Relaxed structures: amorphous Si50Nb34Ti16 oxide

A learned potential made each cell by melting and quenching, and DFT then relaxed it at 0 K.

A cell of the glass, with its volume free (Nb10O67Si16Ti5), relaxed in r2SCAN+rVV10:
98
Lattice="11.0241 0 0 0 11.0241 0 0 0 11.0241" pbc="T T T"
O 8.019 0.124 0.112
O 10.691 6.27 0.219
O 7.883 6.454 0.241
O 2.273 10.515 0.178
O 5.297 0.448 0.479
O 7.025 2.535 0.503
Si 0.907 9.712 0.464
O 10.581 10.625 0.505
Si 3.644 6.621 0.609
Si 9.058 10.045 0.627
Si 10.533 4.825 0.934
Nb 5.7 3.846 1.09
O 4.296 5.267 1.158
Si 1.782 3.194 1.413
O 1.003 1.754 1.591
O 0.861 4.463 1.751
Si 8.035 6.007 1.795
O 3.497 7.761 1.778
O 0.863 8.974 1.922
O 9.345 5.067 1.988
O 6.805 5.014 2.068
O 8.649 9.672 2.149
O 5.109 2.763 2.392
O 2.7 2.918 2.753
O 8.003 7.227 2.844
O 2.806 10.756 2.819
O 5.37 9.346 3.105
Nb 1.696 1.135 3.275
Nb 3.724 8.959 3.272
Si 8.564 8.639 3.392
O 8.521 1.238 3.522
Si 0.426 9.227 3.455
O 0.169 10.887 3.694
O 10.128 8.424 3.862
Ti 4.218 2.879 4.032
O 4.345 4.715 4.118
O 0.223 2.475 4.325
O 1.676 8.81 4.346
O 5.307 1.31 4.441
Nb 9.773 1.176 4.669
O 3.74 7.37 4.694
O 7.819 9.199 4.718
O 2.81 1.594 4.756
Si 4.517 5.987 5.102
O 6.099 6.287 5.341
O 3.685 9.952 5.286
Ti 4.312 0.685 5.703
O 9.592 10.748 5.937
O 9.297 2.671 6.016
O 2.018 3.894 6.054
O 4.356 2.84 6.168
Nb 0.275 3.374 6.247
O 8.794 7.19 6.233
Nb 2.58 8.58 6.231
O 1.016 7.435 6.427
O 0.483 1.276 6.513
O 10.547 5.114 6.475
O 3.936 5.485 6.54
Ti 8.28 9.182 6.508
O 6.976 1.974 6.916
Si 3.454 3.981 6.865
O 7.7 4.558 6.923
Nb 7.107 6.377 6.926
Si 8.134 3.041 7.126
O 5.198 0.176 7.2
O 6.681 8.323 7.172
Nb 10.476 6.885 7.313
O 1.649 9.927 7.256
Nb 10.979 10.765 7.433
O 3.791 8.02 7.468
O 10.069 8.936 7.49
O 7.765 10.575 7.645
Si 6.609 0.658 7.809
O 0.343 3.214 8.167
O 5.926 6.223 8.348
O 3.165 3.837 8.435
O 8.755 2.824 8.621
O 8.796 6.829 8.744
O 0.513 6.486 8.831
Nb 5.273 8.042 8.897
O 10.667 0.677 9.012
O 6.454 1.122 9.332
Ti 10.311 2.516 9.419
O 4.487 9.733 9.37
O 3.442 1.443 9.458
Si 3.508 3.031 9.791
O 6.881 8.381 9.797
Si 8.24 7.536 10.105
O 4.931 3.491 10.348
Si 0.847 6.92 10.354
O 4.498 7.23 10.387
O 0.86 8.534 10.374
Ti 3.874 11.01 10.442
O 9.161 8.696 10.755
Si 6.716 1.06 10.926
O 10.322 3.601 10.898
O 2.213 6.318 10.934
O 2.395 3.295 10.961

A cell of the glass, with its volume free (Nb12O70Si15Ti5), relaxed in r2SCAN+rVV10:
102
Lattice="11.4925 0 0 0 11.4925 0 0 0 11.4925" pbc="T T T"
Si 1.465 0.518 0.031
O 0.283 10.946 0.064
O 0.833 2.036 0.206
O 2.689 3.996 0.386
O 1.496 6.648 0.379
Ti 2.8 7.907 0.359
O 5.094 4.962 0.451
Si 1.154 3.619 0.571
O 2.648 0.414 1.147
Nb 10.037 2.802 1.158
O 4.441 7.5 1.166
O 9.178 4.374 1.28
O 10.472 6.578 1.428
O 9.563 10.601 1.43
O 2.256 8.955 1.738
O 8.55 1.82 1.782
Nb 5.372 6.103 1.839
O 7.286 6.373 1.91
O 0.358 3.654 2.043
Nb 9.011 5.961 2.486
Nb 9.051 0.195 2.72
Si 2.758 0.565 2.76
O 10.708 1.569 2.818
O 2.182 2.013 3.22
O 4.389 5.113 3.167
Si 1.787 9.357 3.215
O 7.25 11.348 3.246
O 4.262 0.341 3.328
O 1.735 10.958 3.397
O 0.35 8.698 3.495
O 5.498 7.543 3.556
Ti 0.516 2.518 3.731
O 8.83 4.61 3.765
O 9.643 7.206 3.815
Ti 5.865 0.484 4.218
O 2.912 8.856 4.307
O 9.79 10.893 4.316
O 2.163 4.567 4.543
Si 10.984 7.796 4.518
Si 3.745 4.917 4.639
O 6.265 2.146 4.725
O 11.202 4.049 4.729
Nb 4.463 7.98 4.906
O 0.48 6.617 5.019
Si 0.812 5.075 5.327
O 0.451 1.6 5.353
O 4.582 3.889 5.517
Ti 9.095 4.129 5.51
O 3.814 6.329 5.482
O 10.526 8.757 5.746
Si 9.529 10.032 5.668
O 8.009 9.525 5.756
O 5.95 11.182 5.843
Si 6.015 3.239 5.911
O 7.311 4.2 5.883
O 9.47 2.39 6.021
O 5.582 8.727 6.18
O 9.729 5.526 6.553
Si 6.656 9.895 6.57
Nb 10.788 1.223 6.771
O 1.047 4.862 6.907
O 9.814 11.106 6.863
O 5.82 2.687 7.404
O 0.94 0.11 7.451
O 3.609 1.291 7.651
O 3.214 9.723 7.914
O 7.398 5.955 8.031
O 2.064 7.048 8.027
O 6.957 10.011 8.135
Si 1.288 5.619 8.31
O 5.103 7.485 8.326
Nb 2.505 11.427 8.299
O 10.839 2.125 8.431
Nb 9.291 5.903 8.351
Si 4.915 1.908 8.484
O 9.018 7.773 8.803
O 8.272 1.581 8.902
O 9.206 4.083 8.924
Nb 3.4 8.015 8.923
O 11.355 6.008 9.005
Si 6.182 6.438 8.982
O 5.699 0.694 9.125
O 2.265 4.701 9.211
Si 9.49 2.541 9.298
O 5.346 5.114 9.316
Nb 7.481 11.369 9.497
O 4.266 2.853 9.659
O 9.452 10.748 9.808
O 2.224 0.415 10.069
O 3.54 6.664 10.324
O 6.819 7.22 10.264
Si 8.408 7.604 10.347
Nb 3.832 4.559 10.352
O 2.879 9.063 10.433
O 9.239 6.181 10.577
O 11.189 8.302 10.713
O 9.768 2.307 10.88
O 7.092 11.097 11.14
O 0.063 4.468 11.223
Nb 11.219 6.497 11.188
Ti 10.193 9.922 11.154
O 8.716 8.706 11.43

A cell of the glass, with its volume free (Nb10O67Si16Ti5), relaxed in r2SCAN+rVV10:
98
Lattice="11.2758 0 0 0 11.2758 0 0 0 11.2758" pbc="T T T"
O 9.199 9.668 0.005
O 9.072 7.034 0.3
O 4.297 4.216 0.511
O 2.169 7.953 0.504
Nb 9.942 5.392 0.59
O 2.47 0.212 0.735
O 6.226 2.374 0.816
O 11.204 3.403 0.829
O 0.326 6.102 0.845
O 6.409 10.829 0.782
O 10.571 0.512 1.001
Si 9.21 8.464 1.08
O 5.747 6.363 1.2
Ti 6.118 9.054 1.201
Si 5.007 3.191 1.551
O 10.678 8.488 1.817
Ti 11.074 1.975 1.939
Ti 0.993 7.582 1.936
O 7.822 8.602 1.915
O 3.917 2.131 1.997
Si 2.752 1.028 2.094
O 9.09 4.714 2.149
O 5.035 9.08 2.508
O 1.419 1.775 2.631
O 5.56 4.176 2.733
Si 5.731 5.802 2.774
O 9.937 2.469 3.245
O 2.33 8.49 3.165
O 3.178 11.25 3.21
O 0.817 6.479 3.391
O 7.13 6.177 3.498
O 4.523 6.576 3.508
Si 9.377 3.955 3.551
Nb 3.915 8.36 4.005
O 9.769 7.325 4.306
O 8.022 3.808 4.428
O 10.426 4.79 4.469
Si 11.044 6.306 4.594
Ti 7.994 7.263 4.649
O 6.534 8.507 4.64
Si 3.701 0.172 4.715
O 4.697 1.468 4.757
O 4.378 10.034 5.023
O 2.422 0.51 5.659
O 3.535 7.749 5.781
Si 5.093 2.332 6.058
O 4.274 3.719 6.1
O 8.192 6.013 6.114
O 0.404 6.536 6.062
Si 6.756 9.217 6.087
O 6.725 2.608 6.238
Nb 8.088 4.09 6.311
O 8.236 8.516 6.346
O 6.912 10.809 6.266
O 0.069 1.23 6.635
O 9.719 3.324 6.753
Si 1.457 0.42 6.924
Si 4.431 7.647 7.128
O 5.708 8.638 7.147
O 4.971 6.107 7.151
O 0.97 10.131 7.18
O 5 1.295 7.32
Si 4.02 4.791 7.323
O 2.502 5.286 7.374
Si 10.14 1.904 7.471
O 8.765 1.085 7.598
Nb 6.841 0.786 7.689
Ti 0.851 6.102 7.839
Nb 8.909 7.279 7.821
O 7.275 4.45 7.978
O 10.271 6.002 8.159
O 2.208 0.872 8.271
O 3.603 8.09 8.423
O 10.052 8.754 8.422
O 4.672 3.994 8.604
Nb 0.454 9.432 8.819
O 10.72 2.246 8.938
O 1.114 7.624 8.911
O 7.689 7.183 9.008
Si 6.225 3.919 9.094
O 6.651 11.049 9.167
O 6.667 2.359 9.297
O 1.027 4.775 9.302
O 2.251 9.938 9.827
O 10.931 10.887 9.842
Nb 2.763 0.598 10.143
Nb 0.318 3.375 10.139
O 4.544 0.88 10.32
O 9.806 4.407 10.339
Nb 3.352 8.176 10.326
O 6.359 4.884 10.386
O 4.052 6.383 10.389
O 1.821 2.245 10.477
O 8.522 0.855 10.748
Nb 6.595 0.953 10.867
O 4.901 8.863 11.004
Si 9.799 11.14 11.008
Si 5.1 5.504 11.211

A cell of the glass, with its volume free (Nb10O67Si16Ti5), relaxed in r2SCAN+rVV10:
98
Lattice="11.2567 0 0 0 11.2567 0 0 0 11.2567" pbc="T T T"
Si 8.474 4.16 0.032
Si 4.236 5.086 0.004
Si 6.205 8.757 0.01
O 3.335 1.013 0.081
O 0.035 0.983 0.306
O 10.994 8.025 0.481
O 9.759 3.315 0.566
O 5.487 10.014 0.736
O 9.3 10.349 1.044
Ti 4.316 0.016 1.228
O 1.679 2.847 1.166
O 7.402 4.178 1.227
O 6.432 7.693 1.196
Nb 11.15 2.417 1.555
O 4.392 5.357 1.613
O 2.188 7.454 1.624
Nb 10.334 8.95 1.84
O 5.336 1.277 2.025
O 8.833 7.69 2.338
O 0.62 9.924 2.368
O 3.216 10.465 2.392
O 0.125 3.747 3.096
Nb 7.49 4.154 3.12
Nb 6.696 7.875 3.092
O 10.971 1.37 3.155
O 6.506 5.876 3.195
O 0.088 7.174 3.152
Si 1.73 7.24 3.165
O 5.436 3.615 3.307
Si 1.941 10.03 3.302
Si 4.995 2.054 3.378
O 8.091 2.449 3.375
O 9.054 5.156 3.538
Nb 4.525 5.666 3.529
O 4.878 7.592 3.582
O 7.174 9.647 3.645
O 3.407 1.951 3.709
O 2.635 6.008 3.761
Nb 9.518 6.927 4.041
O 2.137 8.578 4.002
O 9.746 9.219 4.134
Si 0.006 2.614 4.242
O 1.807 11.134 4.461
O 5.763 1.284 4.615
Si 8.454 10.056 4.638
O 7.815 7.333 4.672
O 8.654 0.391 4.834
Si 2.492 1.264 4.881
O 1.312 2.321 5.167
Ti 8.398 2.132 5.268
O 10.043 2.835 5.293
O 7.253 3.878 5.315
O 4.984 5.229 5.392
O 10.419 6.862 5.739
O 3.519 0.904 6.1
Si 5.082 1.32 6.099
O 8.003 9.661 6.176
Si 5.954 4.229 6.259
O 5.123 2.857 6.539
O 6.016 0.314 6.971
O 8.178 2.14 7.171
Si 7.003 10.241 7.269
Nb 11.054 7.528 7.354
O 0.929 9.033 7.408
O 5.995 9.051 7.675
O 6.36 4.7 7.783
O 11.022 1.661 7.928
O 0.685 6.186 8.092
O 3.432 9.08 8.178
Ti 9.477 2.511 8.361
O 7.727 10.912 8.567
O 10.107 4.26 8.745
O 9.766 7.396 8.711
Si 1.922 9.379 8.666
Si 4.878 9.267 8.836
O 1.667 10.912 9.079
O 5.611 2.531 9.175
Ti 6.279 0.836 9.295
Si 6.27 4.014 9.271
O 5.002 10.812 9.384
Nb 0.264 0.839 9.587
Nb 10.435 5.809 9.662
O 10.347 10.382 9.673
O 9.469 1.439 9.825
O 1.554 2.262 9.865
O 7.782 3.651 9.875
O 1.624 8.405 9.912
O 5.206 8.269 10.074
O 5.596 5.033 10.338
Nb 8.734 10.735 10.517
O 7.628 9.177 10.59
O 3.246 6.231 10.695
O 7.193 0.734 10.798
O 0.61 5.649 10.813
O 9.02 5.648 10.911
O 3.626 3.62 10.973
Si 2.573 2.431 11.114
Ti 1.73 7.102 11.171

A cell of the glass, with its volume free (Nb12O70Si15Ti5), relaxed in r2SCAN+rVV10:
102
Lattice="11.6063 0 0 0 11.6063 0 0 0 11.6063" pbc="T T T"
O 3.401 4.379 0.153
O 8.754 2.76 0.341
O 10.014 0.065 0.359
Si 2.552 0.481 0.504
Ti 0.201 7.798 0.49
Ti 10.217 1.854 0.617
O 2.332 2.061 0.806
O 8.327 5.273 0.931
O 11.135 6.217 0.874
O 6.174 7.07 0.937
O 2.081 6.484 0.992
Si 2.969 3.419 1.373
O 2.143 11.314 1.875
Nb 7.298 6.139 2.082
O 10.955 2.247 2.285
O 4.271 3.169 2.316
O 1.772 4.149 2.255
O 0.515 7.995 2.309
Nb 0.809 6.112 2.496
O 6.375 4.754 2.942
O 8.32 7.28 3.187
Si 1.768 0.089 3.411
O 11.277 4.873 3.372
Nb 0.451 3.06 3.532
Si 5.021 4.007 3.467
O 1.845 1.703 3.57
O 7.082 9.792 3.916
O 0.23 11.317 3.901
O 4.091 5.217 3.97
O 1.876 6.514 4.07
O 9.935 9.518 4.133
O 2.757 10.838 4.353
O 5.413 3.073 4.704
Nb 8.535 8.4 4.737
Si 2.763 5.429 4.858
Si 11.165 10.246 4.91
O 5.333 0.489 5.023
O 1.868 4.066 5
O 4.006 8.497 5.221
O 8.076 0.821 5.271
O 11.368 2.707 5.256
O 0.712 9.142 5.271
Nb 6.816 10.925 5.279
O 6.836 7.565 5.538
Si 5.196 1.917 5.8
O 9.663 7.365 5.816
Nb 2.419 9.663 5.857
O 8.29 9.845 6.176
O 11.59 5.541 6.298
O 3.255 5.813 6.335
Ti 0.619 3.84 6.442
Nb 5.35 8.192 6.412
O 10.648 10.754 6.399
Si 8.021 1.772 6.6
O 8.812 3.167 6.64
O 3.878 2.077 6.691
O 5.767 9.989 6.7
O 6.447 2.016 6.854
Si 10.473 6.507 6.951
O 2.119 11.036 7.005
O 2.473 8.41 7.349
O 1.848 3.48 7.712
O 9.346 5.58 7.673
O 8.608 0.78 7.788
O 4.973 6.99 7.837
Nb 9.308 10.671 7.801
Si 3.766 5.879 7.863
Si 9.353 3.983 7.953
O 11.211 7.51 7.98
O 10.939 3.563 8.089
Ti 3.756 2.723 8.408
O 4.32 4.472 8.445
O 0.385 1.064 8.585
Ti 1.268 7.935 8.647
O 7.842 9.705 8.615
O 2.518 6.327 8.804
O 0.934 9.689 9.033
Nb 1.675 11.388 9.028
O 8.463 3.607 9.224
O 3.59 11.108 9.17
O 4.956 1.715 9.341
Nb 0.754 2.901 9.425
O 10.089 10.658 9.504
O 2.457 2.021 9.592
Si 7.056 9.78 10.048
Si 4.704 0.274 10.069
O 6.096 11.066 10.082
O 1.301 4.538 10.243
O 6.203 8.435 10.267
O 6.931 5.849 10.358
O 1.29 7.501 10.517
O 4.34 6.659 10.693
O 11.281 2.455 10.89
Nb 7.656 4.085 10.935
Nb 2.594 5.875 10.877
Si 5.912 6.975 10.882
O 1.555 11.523 10.966
Si 9.76 10.336 11.106
O 8.191 9.924 11.192
O 6.163 3.343 11.267
O 4.094 0.316 11.594
O 10.635 9.086 11.588

A cell of the glass, with its volume free (Nb10O67Si16Ti5), relaxed in r2SCAN+rVV10:
98
Lattice="11.447 0 0 0 11.447 0 0 0 11.447" pbc="T T T"
Nb 1.432 10.195 0.149
O 8.411 5.09 0.171
O 1.55 8.299 0.193
Nb 7.312 9.422 0.191
O 7.416 0.427 0.431
O 10.858 4.48 0.355
O 1.811 0.619 0.504
Nb 2.857 6.913 0.608
Si 0.962 4.723 0.686
O 5.289 9.527 0.673
O 1.613 3.242 0.843
O 9.015 2.563 0.919
O 4.842 1.698 1.117
O 9.825 7.174 1.066
Si 8.459 1.171 1.529
O 4.058 5.643 1.512
O 9.615 0.107 1.854
O 7.651 9.565 1.928
O 0.641 10.125 1.928
O 1.235 5.71 1.964
O 3.432 8.248 1.99
Si 4.541 9.418 2.158
O 3.879 10.895 2.408
Nb 4.195 1.321 2.845
O 7.605 1.524 2.861
Nb 9.846 7.285 2.936
O 2.398 1.697 3.121
Nb 10.853 10.766 3.121
O 4.638 3.254 3.303
Nb 4.364 5.09 3.272
O 8.095 7.308 3.349
O 5.602 9.11 3.324
O 9.697 9.25 3.491
O 11.287 1.162 3.551
O 10.362 5.598 3.568
O 0.373 7.625 3.65
Ti 7.38 9.114 3.85
O 0.725 3.681 3.868
Ti 0.773 5.505 3.852
Si 1.065 2.109 3.979
O 2.805 5.41 4.06
O 5.455 0.846 4.169
O 5.6 6.162 4.224
Si 7.095 0.882 4.279
O 7.696 10.85 4.451
O 0.316 10.263 4.771
O 6.87 8.282 5.409
Nb 0.478 8.477 5.376
O 1.522 1.784 5.493
O 7.536 1.824 5.505
Si 5.735 7.148 5.53
O 0.942 6.213 5.665
O 4.277 7.797 5.816
O 10.458 8.076 6.278
O 7.839 4.272 6.449
O 1.963 8.731 6.551
Si 7.94 2.692 6.791
O 6.06 6.203 6.803
Ti 1.757 2.355 7.138
Si 3.271 7.919 7.062
Si 1.34 5.752 7.194
O 9.426 2.32 7.324
O 1.536 4.146 7.288
Si 7.396 5.525 7.391
O 8.588 6.581 7.471
O 2.751 6.474 7.591
O 3.369 1.686 7.661
O 6.909 2.427 8.036
O 0.444 1.545 8.053
O 0.136 6.296 8.128
Ti 10.06 7.313 8.217
O 4.005 8.729 8.278
O 10.146 9.143 8.568
O 6.967 4.943 8.863
Nb 10.304 1.883 8.986
O 4.715 3.48 9.042
Si 3.88 2.085 9.136
Si 6.338 3.488 9.138
O 9.506 0.223 9.278
Si 10.022 10.191 9.745
O 4.866 0.949 9.8
O 9.394 3.345 9.862
O 9.579 6.849 9.935
O 6.25 9.788 9.881
O 2.571 2.315 10.044
Nb 4.515 9.175 10.03
O 0.072 10.426 10.395
O 0.015 1.963 10.573
O 6.652 2.908 10.642
O 3.094 10.247 10.56
O 4.112 7.459 10.766
O 9.036 9.745 10.925
O 1.846 5.592 11.06
Ti 5.95 1.361 11.196
Si 1.496 2.019 11.221
Si 8.815 6.64 11.323
Si 9.419 3.825 11.423
O 7.45 7.551 11.41
